Relaxed structures from a DFT study of these cases:
- the reaction BuPO3H2 → C4H10O3P* + H* (by C-H scission; BuPO3H2 = butylphosphonic acid) on bare Ru(0001)
- the reaction BuPO3H2 → O2P(OH)Bu* + H* (by O-H scission; BuPO3H2 = butylphosphonic acid) on bare Ru(0001)
- butylphosphonic acid adsorbed on bare Ru(0001)

They can include metastable forms and reference structures, such as a clean host or a free molecule. Learned potentials proposed many of the starting structures, and made any amorphous part.

A slab (Ru64), relaxed in r2SCAN+rVV10 with the first 32 atoms held:
64
Lattice="10.788 0 0 -5.394 9.3427 0 0 0 30" pbc="T T F"
Ru 0 1.557 6
Ru 2.697 1.557 6
Ru 5.394 1.557 6
Ru 8.091 1.557 6
Ru -1.348 3.893 6
Ru 1.349 3.893 6
Ru 4.046 3.893 6
Ru 6.743 3.893 6
Ru -2.697 6.229 6
Ru 0 6.229 6
Ru 2.697 6.229 6
Ru 5.394 6.229 6
Ru -4.045 8.564 6
Ru -1.348 8.564 6
Ru 1.349 8.564 6
Ru 4.046 8.564 6
Ru 1.349 0.779 8.126
Ru 4.045 0.779 8.126
Ru 6.743 0.779 8.126
Ru 9.44 0.779 8.126
Ru 0 3.114 8.126
Ru 2.697 3.114 8.126
Ru 5.394 3.114 8.126
Ru 8.091 3.114 8.126
Ru -1.348 5.45 8.126
Ru 1.349 5.45 8.126
Ru 4.046 5.45 8.126
Ru 6.743 5.45 8.126
Ru -2.697 7.786 8.126
Ru 0 7.786 8.126
Ru 2.697 7.786 8.126
Ru 5.394 7.786 8.126
Ru -0.002 1.559 10.254
Ru 2.695 1.558 10.254
Ru 5.392 1.559 10.254
Ru 8.089 1.559 10.254
Ru -1.351 3.894 10.254
Ru 1.346 3.894 10.254
Ru 4.043 3.894 10.254
Ru 6.74 3.894 10.254
Ru -2.699 6.23 10.254
Ru -0.002 6.229 10.254
Ru 2.695 6.23 10.254
Ru 5.391 6.23 10.254
Ru -4.048 8.565 10.254
Ru -1.351 8.566 10.254
Ru 1.346 8.565 10.254
Ru 4.043 8.566 10.254
Ru 1.346 0.782 12.304
Ru 4.042 0.779 12.303
Ru 6.739 0.781 12.304
Ru 9.435 0.781 12.304
Ru -0.003 3.116 12.304
Ru 2.692 3.116 12.304
Ru 5.392 3.116 12.304
Ru 8.087 3.115 12.304
Ru -1.351 5.452 12.304
Ru 1.345 5.451 12.304
Ru 4.043 5.453 12.304
Ru 6.738 5.453 12.304
Ru -2.7 7.788 12.304
Ru -0.004 7.788 12.304
Ru 2.694 7.788 12.304
Ru 5.391 7.786 12.304

A slab (C4H11O3PRu64), relaxed in r2SCAN+rVV10 with the first 32 atoms held:
83
Lattice="10.788 0 0 -5.394 9.3427 0 0 0 30" pbc="T T F"
Ru 0 1.557 6
Ru 2.697 1.557 6
Ru 5.394 1.557 6
Ru 8.091 1.557 6
Ru -1.348 3.893 6
Ru 1.348 3.893 6
Ru 4.045 3.893 6
Ru 6.743 3.893 6
Ru -2.697 6.228 6
Ru 0 6.228 6
Ru 2.697 6.228 6
Ru 5.394 6.228 6
Ru -4.045 8.564 6
Ru -1.348 8.564 6
Ru 1.348 8.564 6
Ru 4.045 8.564 6
Ru 1.348 0.779 8.126
Ru 4.045 0.779 8.126
Ru 6.743 0.779 8.126
Ru 9.44 0.779 8.126
Ru 0 3.114 8.126
Ru 2.697 3.114 8.126
Ru 5.394 3.114 8.126
Ru 8.091 3.114 8.126
Ru -1.348 5.45 8.126
Ru 1.348 5.45 8.126
Ru 4.045 5.45 8.126
Ru 6.743 5.45 8.126
Ru -2.697 7.786 8.126
Ru 0 7.786 8.126
Ru 2.697 7.786 8.126
Ru 5.394 7.786 8.126
Ru 1.343 3.895 10.24
Ru 6.742 3.895 10.249
Ru -1.351 8.564 10.246
Ru 4.043 8.567 10.249
Ru -0.002 1.559 10.26
Ru 2.694 1.559 10.259
Ru 5.391 1.556 10.258
Ru 8.091 1.557 10.26
Ru -1.351 3.892 10.255
Ru 4.044 3.893 10.253
Ru -2.698 6.232 10.259
Ru -0.001 6.232 10.254
Ru 2.694 6.231 10.253
Ru 5.391 6.231 10.259
Ru -4.047 8.567 10.25
Ru 1.347 8.565 10.254
Ru 1.349 0.768 12.337
Ru 4.07 0.792 12.297
Ru 6.736 0.773 12.311
Ru 9.412 0.781 12.299
Ru -0.008 3.14 12.297
Ru 2.709 3.141 12.293
Ru 5.38 3.115 12.306
Ru 8.09 3.121 12.308
Ru 1.346 5.446 12.307
Ru 4.037 5.445 12.307
Ru -1.343 5.453 12.305
Ru 6.738 5.456 12.303
Ru -2.692 7.758 12.295
Ru -0.007 7.791 12.307
Ru 2.695 7.787 12.305
Ru 5.383 7.759 12.294
O 1.369 0.409 14.451
H 3.134 2.402 14.679
H 8.248 3.076 14.842
H 9.457 0.94 14.903
H 0.016 3.105 14.904
H 6.896 0.949 15.088
P 1.445 1.382 15.59
O 2.748 2.265 15.581
C 9.492 1.602 15.786
H 6.091 2.338 15.816
C 0.002 2.41 15.761
C 8.255 2.488 15.78
C 6.968 1.692 15.893
H 8.321 3.226 16.588
H 9.48 0.942 16.659
H 0.122 3.024 16.66
H 6.917 1.153 16.843
O 1.499 0.62 16.975
H -3.277 9.221 16.974

A slab (C4H11O3PRu64), relaxed in r2SCAN+rVV10 with the first 32 atoms held:
83
Lattice="10.788 0 0 -5.394 9.3427 0 0 0 30" pbc="T T F"
Ru 0 1.557 6
Ru 2.697 1.557 6
Ru 5.394 1.557 6
Ru 8.091 1.557 6
Ru -1.348 3.893 6
Ru 1.348 3.893 6
Ru 4.045 3.893 6
Ru 6.743 3.893 6
Ru -2.697 6.228 6
Ru 0 6.228 6
Ru 2.697 6.228 6
Ru 5.394 6.228 6
Ru -4.045 8.564 6
Ru -1.348 8.564 6
Ru 1.348 8.564 6
Ru 4.045 8.564 6
Ru 1.348 0.779 8.126
Ru 4.045 0.779 8.126
Ru 6.743 0.779 8.126
Ru 9.44 0.779 8.126
Ru 0 3.114 8.126
Ru 2.697 3.114 8.126
Ru 5.394 3.114 8.126
Ru 8.091 3.114 8.126
Ru -1.348 5.45 8.126
Ru 1.348 5.45 8.126
Ru 4.045 5.45 8.126
Ru 6.743 5.45 8.126
Ru -2.697 7.786 8.126
Ru 0 7.786 8.126
Ru 2.697 7.786 8.126
Ru 5.394 7.786 8.126
Ru -1.35 3.895 10.249
Ru 4.043 3.892 10.249
Ru -4.044 8.568 10.24
Ru 1.345 8.566 10.246
Ru -0.003 1.556 10.259
Ru 2.694 1.559 10.255
Ru 5.393 1.557 10.26
Ru 8.09 1.559 10.251
Ru 1.345 3.894 10.258
Ru 6.742 3.893 10.259
Ru -2.697 6.231 10.253
Ru -0.003 6.231 10.255
Ru 2.693 6.231 10.259
Ru 5.39 6.231 10.252
Ru -1.349 8.564 10.254
Ru 4.046 8.567 10.259
Ru 1.368 0.773 12.296
Ru 4.038 0.773 12.305
Ru 6.709 0.788 12.295
Ru 9.424 0.783 12.339
Ru 0.008 3.136 12.299
Ru 2.696 3.113 12.307
Ru 5.394 3.115 12.303
Ru 8.068 3.138 12.295
Ru -1.353 5.451 12.305
Ru 1.34 5.458 12.31
Ru 4.048 5.463 12.305
Ru 6.736 5.461 12.307
Ru -2.706 7.791 12.308
Ru 0.001 7.791 12.307
Ru 2.691 7.759 12.298
Ru 5.405 7.76 12.292
O 9.116 0.919 14.456
H 4.575 7.737 14.686
H 1.345 0.744 14.913
H 0.141 2.988 14.897
H 2.6 2.971 14.863
H 1.408 5.194 15.054
P 9.922 0.369 15.594
O 4.643 8.142 15.588
C 0.746 1.104 15.767
C 0.691 2.632 15.786
C 2.073 3.268 15.789
H 2.999 5.233 15.814
C 2.007 4.783 15.877
H 2.672 2.862 16.611
H 1.215 0.699 16.669
H 0.115 2.975 16.651
H 1.54 5.104 16.812
H 8.284 0.543 16.978
O 9.235 0.705 16.98

A slab (C4H11O3PRu64), relaxed in r2SCAN+rVV10 with the first 32 atoms held:
83
Lattice="10.788 0 0 -5.394 9.3427 0 0 0 30" pbc="T T F"
Ru 0 1.557 6
Ru 2.697 1.557 6
Ru 5.394 1.557 6
Ru 8.091 1.557 6
Ru -1.348 3.893 6
Ru 1.348 3.893 6
Ru 4.045 3.893 6
Ru 6.743 3.893 6
Ru -2.697 6.228 6
Ru 0 6.228 6
Ru 2.697 6.228 6
Ru 5.394 6.228 6
Ru -4.045 8.564 6
Ru -1.348 8.564 6
Ru 1.348 8.564 6
Ru 4.045 8.564 6
Ru 1.348 0.779 8.126
Ru 4.045 0.779 8.126
Ru 6.743 0.779 8.126
Ru 9.44 0.779 8.126
Ru 0 3.114 8.126
Ru 2.697 3.114 8.126
Ru 5.394 3.114 8.126
Ru 8.091 3.114 8.126
Ru -1.348 5.45 8.126
Ru 1.348 5.45 8.126
Ru 4.045 5.45 8.126
Ru 6.743 5.45 8.126
Ru -2.697 7.786 8.126
Ru 0 7.786 8.126
Ru 2.697 7.786 8.126
Ru 5.394 7.786 8.126
Ru -0.005 1.561 10.24
Ru 5.394 1.56 10.249
Ru -2.699 6.229 10.246
Ru 2.694 6.231 10.249
Ru 2.695 1.558 10.254
Ru 8.089 1.557 10.255
Ru -1.349 3.896 10.254
Ru 1.345 3.895 10.253
Ru 4.043 3.895 10.259
Ru 6.741 3.895 10.259
Ru -0.002 6.229 10.255
Ru 5.393 6.232 10.251
Ru -4.049 8.566 10.259
Ru -1.352 8.563 10.258
Ru 1.348 8.564 10.259
Ru 4.044 8.566 10.259
Ru 1.362 0.806 12.292
Ru 4.029 0.781 12.305
Ru 6.741 0.785 12.308
Ru 9.432 0.805 12.296
Ru -0.004 3.11 12.307
Ru 2.69 3.108 12.308
Ru 5.39 3.122 12.303
Ru 8.096 3.12 12.305
Ru 4.035 5.425 12.294
Ru 6.749 5.421 12.295
Ru -1.357 5.455 12.308
Ru 1.347 5.453 12.305
Ru -2.673 7.8 12.298
Ru -0.006 7.779 12.31
Ru 2.67 7.788 12.298
Ru 5.393 7.777 12.339
O 5.401 7.437 14.46
H 1.777 0.086 14.685
H 6.911 0.771 14.823
H 9.441 0.787 14.898
H 2.698 7.96 14.945
H 0.15 7.994 15.081
P 5.477 8.413 15.595
O -4.007 9.296 15.585
H 4.73 0.064 15.751
C 9.431 0.104 15.765
C 6.897 0.198 15.769
C 2.734 8.647 15.808
C 0.206 8.756 15.869
H 6.953 0.949 16.565
H 9.56 0.73 16.654
H 2.715 8.012 16.7
H 0.124 8.242 16.83
H 6.157 6.919 16.984
O 5.533 7.655 16.983

A slab (C4H11O3PRu64), relaxed in r2SCAN+rVV10 with the first 32 atoms held:
83
Lattice="10.788 0 0 -5.394 9.3427 0 0 0 30" pbc="T T F"
Ru 0 1.557 6
Ru 2.697 1.557 6
Ru 5.394 1.557 6
Ru 8.091 1.557 6
Ru -1.348 3.893 6
Ru 1.348 3.893 6
Ru 4.045 3.893 6
Ru 6.743 3.893 6
Ru -2.697 6.228 6
Ru 0 6.228 6
Ru 2.697 6.228 6
Ru 5.394 6.228 6
Ru -4.045 8.564 6
Ru -1.348 8.564 6
Ru 1.348 8.564 6
Ru 4.045 8.564 6
Ru 1.348 0.779 8.126
Ru 4.045 0.779 8.126
Ru 6.743 0.779 8.126
Ru 9.44 0.779 8.126
Ru 0 3.114 8.126
Ru 2.697 3.114 8.126
Ru 5.394 3.114 8.126
Ru 8.091 3.114 8.126
Ru -1.348 5.45 8.126
Ru 1.348 5.45 8.126
Ru 4.045 5.45 8.126
Ru 6.743 5.45 8.126
Ru -2.697 7.786 8.126
Ru 0 7.786 8.126
Ru 2.697 7.786 8.126
Ru 5.394 7.786 8.126
Ru -1.351 3.891 10.244
Ru 4.043 3.895 10.249
Ru -4.05 8.567 10.241
Ru 1.348 8.567 10.246
Ru -0.001 1.56 10.255
Ru 2.694 1.559 10.253
Ru 5.391 1.56 10.259
Ru 8.089 1.56 10.26
Ru 1.346 3.892 10.254
Ru 6.741 3.897 10.256
Ru -2.701 6.229 10.26
Ru -0.004 6.228 10.257
Ru 2.696 6.229 10.258
Ru 5.394 6.23 10.258
Ru -1.35 8.566 10.253
Ru 4.043 8.564 10.255
Ru 1.347 0.776 12.306
Ru 4.037 0.776 12.306
Ru 6.739 0.785 12.303
Ru 9.441 0.78 12.309
Ru -0.007 3.119 12.308
Ru 2.695 3.117 12.306
Ru 5.383 3.09 12.296
Ru 8.096 3.088 12.297
Ru 1.342 5.446 12.306
Ru 6.738 5.45 12.346
Ru -1.32 5.458 12.297
Ru 4.015 5.457 12.296
Ru -2.68 7.814 12.294
Ru -0.013 7.784 12.305
Ru 2.693 7.787 12.301
Ru 5.381 7.812 12.293
O 6.679 5.252 14.474
H -1.841 6.784 14.575
H 4.33 6.68 15.067
H -4.465 8.239 15.069
H 2.009 7.642 15.15
H 4.022 9.145 15.211
O -2.147 6.582 15.499
P 7.14 6.125 15.605
C 6.116 7.55 15.901
C 4.622 7.233 15.971
C 2.287 8.192 16.057
C 3.777 8.497 16.065
H 1.688 9.104 16.076
H 4.416 6.572 16.82
H -4.31 8.038 16.812
H 7.412 4.432 16.902
H 2.001 7.576 16.913
O 7.075 5.334 16.973
H 4.049 9.057 16.966

A slab (C4H11O3PRu64), relaxed in r2SCAN+rVV10 with the first 32 atoms held:
83
Lattice="10.788 0 0 -5.394 9.3427 0 0 0 30" pbc="T T F"
Ru 0 1.557 6
Ru 2.697 1.557 6
Ru 5.394 1.557 6
Ru 8.091 1.557 6
Ru -1.348 3.893 6
Ru 1.348 3.893 6
Ru 4.045 3.893 6
Ru 6.743 3.893 6
Ru -2.697 6.228 6
Ru 0 6.228 6
Ru 2.697 6.228 6
Ru 5.394 6.228 6
Ru -4.045 8.564 6
Ru -1.348 8.564 6
Ru 1.348 8.564 6
Ru 4.045 8.564 6
Ru 1.348 0.779 8.126
Ru 4.045 0.779 8.126
Ru 6.743 0.779 8.126
Ru 9.44 0.779 8.126
Ru 0 3.114 8.126
Ru 2.697 3.114 8.126
Ru 5.394 3.114 8.126
Ru 8.091 3.114 8.126
Ru -1.348 5.45 8.126
Ru 1.348 5.45 8.126
Ru 4.045 5.45 8.126
Ru 6.743 5.45 8.126
Ru -2.697 7.786 8.126
Ru 0 7.786 8.126
Ru 2.697 7.786 8.126
Ru 5.394 7.786 8.126
Ru -0.002 1.56 10.249
Ru 5.394 1.559 10.247
Ru -1.35 3.895 10.248
Ru -2.699 6.229 10.248
Ru 2.695 6.231 10.249
Ru -4.048 8.564 10.25
Ru 2.695 1.56 10.256
Ru 8.089 1.556 10.254
Ru 1.347 3.895 10.258
Ru 4.042 3.893 10.254
Ru 6.738 3.893 10.259
Ru 0 6.229 10.257
Ru 5.39 6.229 10.259
Ru -1.35 8.568 10.258
Ru 1.348 8.567 10.255
Ru 4.042 8.566 10.254
Ru 1.337 0.753 12.298
Ru 4.05 0.752 12.295
Ru 6.737 0.783 12.307
Ru 9.444 0.786 12.312
Ru -0.034 3.12 12.294
Ru 2.694 3.113 12.334
Ru 5.418 3.122 12.297
Ru 8.093 3.113 12.306
Ru -1.353 5.445 12.299
Ru 1.328 5.471 12.301
Ru 4.062 5.474 12.296
Ru 6.738 5.451 12.303
Ru -2.702 7.795 12.302
Ru -0.002 7.794 12.311
Ru 2.698 7.787 12.305
Ru 5.389 7.791 12.307
O 2.876 3.189 14.446
H 0.512 1.918 14.469
H 1.569 5.57 15.063
H 0.535 7.905 15.154
O 0.757 2.074 15.424
H 0.053 4.859 15.595
P 2.125 2.798 15.681
H -0.995 7.205 15.68
C 1 5.274 15.958
C -0.031 7.58 16.034
H 3.332 1.073 16.134
O 2.978 1.839 16.607
C 1.783 4.201 16.72
H -0.21 8.463 16.654
C 0.731 6.512 16.806
H 2.747 4.588 17.064
H 1.685 6.919 17.158
H 1.232 3.852 17.598
H 0.168 6.221 17.699

A slab (C4H11O3PRu64), relaxed in r2SCAN+rVV10 with the first 32 atoms held:
83
Lattice="10.788 0 0 -5.394 9.3427 0 0 0 30" pbc="T T F"
Ru 0 1.557 6
Ru 2.697 1.557 6
Ru 5.394 1.557 6
Ru 8.091 1.557 6
Ru -1.348 3.893 6
Ru 1.348 3.893 6
Ru 4.045 3.893 6
Ru 6.743 3.893 6
Ru -2.697 6.228 6
Ru 0 6.228 6
Ru 2.697 6.228 6
Ru 5.394 6.228 6
Ru -4.045 8.564 6
Ru -1.348 8.564 6
Ru 1.348 8.564 6
Ru 4.045 8.564 6
Ru 1.348 0.779 8.126
Ru 4.045 0.779 8.126
Ru 6.743 0.779 8.126
Ru 9.44 0.779 8.126
Ru 0 3.114 8.126
Ru 2.697 3.114 8.126
Ru 5.394 3.114 8.126
Ru 8.091 3.114 8.126
Ru -1.348 5.45 8.126
Ru 1.348 5.45 8.126
Ru 4.045 5.45 8.126
Ru 6.743 5.45 8.126
Ru -2.697 7.786 8.126
Ru 0 7.786 8.126
Ru 2.697 7.786 8.126
Ru 5.394 7.786 8.126
Ru -0.003 1.558 10.249
Ru 5.393 1.557 10.248
Ru -2.697 6.231 10.248
Ru 2.692 6.232 10.244
Ru 2.695 1.559 10.253
Ru 8.09 1.556 10.255
Ru -1.348 3.894 10.26
Ru 1.347 3.894 10.252
Ru 4.045 3.894 10.254
Ru 6.739 3.894 10.251
Ru -0.001 6.228 10.261
Ru 5.39 6.23 10.259
Ru -4.048 8.567 10.258
Ru -1.351 8.564 10.252
Ru 1.348 8.566 10.255
Ru 4.041 8.567 10.254
Ru 1.34 0.756 12.296
Ru 4.051 0.75 12.292
Ru 6.732 0.787 12.313
Ru 9.434 0.783 12.306
Ru -0.031 3.123 12.296
Ru 2.693 3.117 12.327
Ru 5.424 3.124 12.299
Ru 8.082 3.111 12.308
Ru 6.729 5.447 12.307
Ru -1.351 5.452 12.304
Ru 1.328 5.471 12.297
Ru 4.064 5.474 12.296
Ru -2.699 7.789 12.302
Ru -0.001 7.792 12.307
Ru 2.695 7.783 12.308
Ru 5.387 7.782 12.309
O 2.489 3.126 14.415
H 4.917 1.697 14.525
H 4.761 4.624 14.979
H 1.998 0.571 15.231
O 4.466 1.772 15.406
H 10.316 0.225 15.458
P 3.471 2.984 15.546
H 5.807 8.055 15.635
O 4.312 4.298 15.788
C -5.153 9.032 16.093
C 1.541 0.47 16.226
H 0.638 2.42 16.194
C 1.316 1.85 16.837
H -3.132 9.251 16.83
C 2.593 2.677 17.066
H 5.163 8.871 17.066
H 2.349 3.654 17.491
H 0.815 1.74 17.803
H 3.281 2.178 17.753

A slab (C4H11O3PRu64), relaxed in r2SCAN+rVV10 with the first 32 atoms held:
83
Lattice="10.788 0 0 -5.394 9.3427 0 0 0 30" pbc="T T F"
Ru 0 1.557 6
Ru 2.697 1.557 6
Ru 5.394 1.557 6
Ru 8.091 1.557 6
Ru -1.348 3.893 6
Ru 1.348 3.893 6
Ru 4.045 3.893 6
Ru 6.743 3.893 6
Ru -2.697 6.228 6
Ru 0 6.228 6
Ru 2.697 6.228 6
Ru 5.394 6.228 6
Ru -4.045 8.564 6
Ru -1.348 8.564 6
Ru 1.348 8.564 6
Ru 4.045 8.564 6
Ru 1.348 0.779 8.126
Ru 4.045 0.779 8.126
Ru 6.743 0.779 8.126
Ru 9.44 0.779 8.126
Ru 0 3.114 8.126
Ru 2.697 3.114 8.126
Ru 5.394 3.114 8.126
Ru 8.091 3.114 8.126
Ru -1.348 5.45 8.126
Ru 1.348 5.45 8.126
Ru 4.045 5.45 8.126
Ru 6.743 5.45 8.126
Ru -2.697 7.786 8.126
Ru 0 7.786 8.126
Ru 2.697 7.786 8.126
Ru 5.394 7.786 8.126
Ru -0.006 1.552 10.248
Ru 2.698 1.556 10.239
Ru 1.348 3.902 10.246
Ru 1.345 8.561 10.244
Ru 5.395 1.558 10.252
Ru 8.086 1.556 10.262
Ru -1.349 3.9 10.254
Ru 4.035 3.903 10.257
Ru 6.734 3.895 10.261
Ru -2.7 6.233 10.257
Ru -0.003 6.231 10.26
Ru 2.695 6.231 10.254
Ru 5.387 6.231 10.256
Ru -4.055 8.568 10.263
Ru -1.351 8.561 10.251
Ru 4.042 8.565 10.251
Ru 1.344 0.809 12.312
Ru 4.066 0.759 12.309
Ru 6.774 0.769 12.312
Ru 9.428 0.767 12.3
Ru -0.039 3.137 12.278
Ru 2.664 3.102 12.308
Ru 8.084 3.123 12.322
Ru 5.401 3.152 12.312
Ru -1.355 5.46 12.3
Ru 1.342 5.473 12.302
Ru 4.048 5.461 12.307
Ru 6.733 5.459 12.307
Ru -2.705 7.761 12.301
Ru 0.009 7.757 12.293
Ru 2.695 7.791 12.308
Ru 5.369 7.782 12.298
H 6.738 2.354 13.395
O 1.84 2.058 14.119
O 4.003 0.745 14.417
H -2.817 7.943 14.681
H 4.012 3.522 14.99
P 2.98 1.64 15.088
H 5.864 6.604 15.158
H 7.334 5.633 15.286
H -4.751 9.189 15.506
O 3.631 2.953 15.687
C 6.79 6.472 15.73
C -3.167 7.743 15.714
C -3.956 8.945 16.222
H -2.251 7.611 16.299
C 2.271 0.855 16.525
H 6.513 6.193 16.751
H 1.659 1.616 17.017
H 3.101 0.619 17.198
H -4.462 8.66 17.15

A slab (C4H11O3PRu64), relaxed in r2SCAN+rVV10 with the first 32 atoms held:
83
Lattice="10.788 0 0 -5.394 9.3427 0 0 0 30" pbc="T T F"
Ru 0 1.557 6
Ru 2.697 1.557 6
Ru 5.394 1.557 6
Ru 8.091 1.557 6
Ru -1.348 3.893 6
Ru 1.348 3.893 6
Ru 4.045 3.893 6
Ru 6.743 3.893 6
Ru -2.697 6.228 6
Ru 0 6.228 6
Ru 2.697 6.228 6
Ru 5.394 6.228 6
Ru -4.045 8.564 6
Ru -1.348 8.564 6
Ru 1.348 8.564 6
Ru 4.045 8.564 6
Ru 1.348 0.779 8.126
Ru 4.045 0.779 8.126
Ru 6.743 0.779 8.126
Ru 9.44 0.779 8.126
Ru 0 3.114 8.126
Ru 2.697 3.114 8.126
Ru 5.394 3.114 8.126
Ru 8.091 3.114 8.126
Ru -1.348 5.45 8.126
Ru 1.348 5.45 8.126
Ru 4.045 5.45 8.126
Ru 6.743 5.45 8.126
Ru -2.697 7.786 8.126
Ru 0 7.786 8.126
Ru 2.697 7.786 8.126
Ru 5.394 7.786 8.126
Ru 2.69 1.552 10.25
Ru 4.042 3.906 10.242
Ru -2.696 6.233 10.25
Ru 2.695 6.233 10.249
Ru -4.042 8.573 10.25
Ru 1.349 8.563 10.238
Ru 0.001 1.557 10.259
Ru 5.394 1.553 10.261
Ru 8.083 1.561 10.253
Ru -1.341 3.898 10.252
Ru 1.343 3.894 10.255
Ru 6.744 3.895 10.266
Ru -0.003 6.228 10.257
Ru 5.387 6.221 10.252
Ru -1.355 8.567 10.251
Ru 4.041 8.569 10.255
Ru 4.05 0.755 12.291
Ru 6.702 0.768 12.313
Ru 9.407 0.788 12.314
Ru -0.009 3.149 12.296
Ru 2.711 3.132 12.291
Ru 5.397 3.132 12.311
Ru 8.086 3.149 12.313
Ru 6.743 5.444 12.294
Ru -1.358 5.459 12.307
Ru 1.343 5.465 12.303
Ru 4.038 5.455 12.292
Ru -2.667 7.774 12.289
Ru -0.002 7.793 12.302
Ru 2.669 7.756 12.286
Ru 5.401 7.759 12.299
Ru 1.36 0.806 12.379
H 6.726 2.351 13.389
H 3.07 3.025 14.286
O 9.321 0.67 14.463
C 1.278 0.893 14.585
O 5.432 7.871 14.588
H 0.532 2.945 14.723
H 4.702 7.272 14.826
P 10.591 0.074 15.009
H 2.116 0.302 14.974
C 1.248 2.284 15.246
C 2.604 2.956 15.303
H 1.883 4.993 15.342
H 3.313 2.312 15.836
C 2.563 4.347 15.905
H 3.555 4.805 15.884
H 0.88 2.216 16.281
O 4.992 9.276 16.592
H 9.567 0.358 16.872
H 2.223 4.312 16.943
